Relaxed point defects in Y3Ca3Pd7 (R3)

Each is one defect in a periodic cell, named by the atoms that it adds and removes. Nearby atoms may have rearranged, and its site needn't be the most stable one. Unless it was free, the lattice is the bulk crystal's, which may come from another functional.

One interstitial H atom (Ca3HPd7Y3), relaxed in r2SCAN with the lattice free:
14
Lattice="-0.0346 0.0664 5.8113 6.3175 -3.7111 9.6029 6.4898 3.8126 -9.6808" pbc="T T T"
Y 4.82 1.804 -2.602
Pd 4.261 1.314 0.176
Ca 7.236 1.508 0.442
Y 2.348 -0.464 1.299
Pd 9.884 0.671 1.625
Pd 5.228 -0.624 2.107
Pd 12.577 0.127 2.484
H 1.273 -0.224 3.443
Pd 7.51 0.794 3.404
Pd 3.082 -0.524 4.105
Ca 10.491 0.608 4.459
Y 5.579 -1.247 5.128
Pd 8.474 -1.203 5.319
Ca 7.869 -1.775 8.117
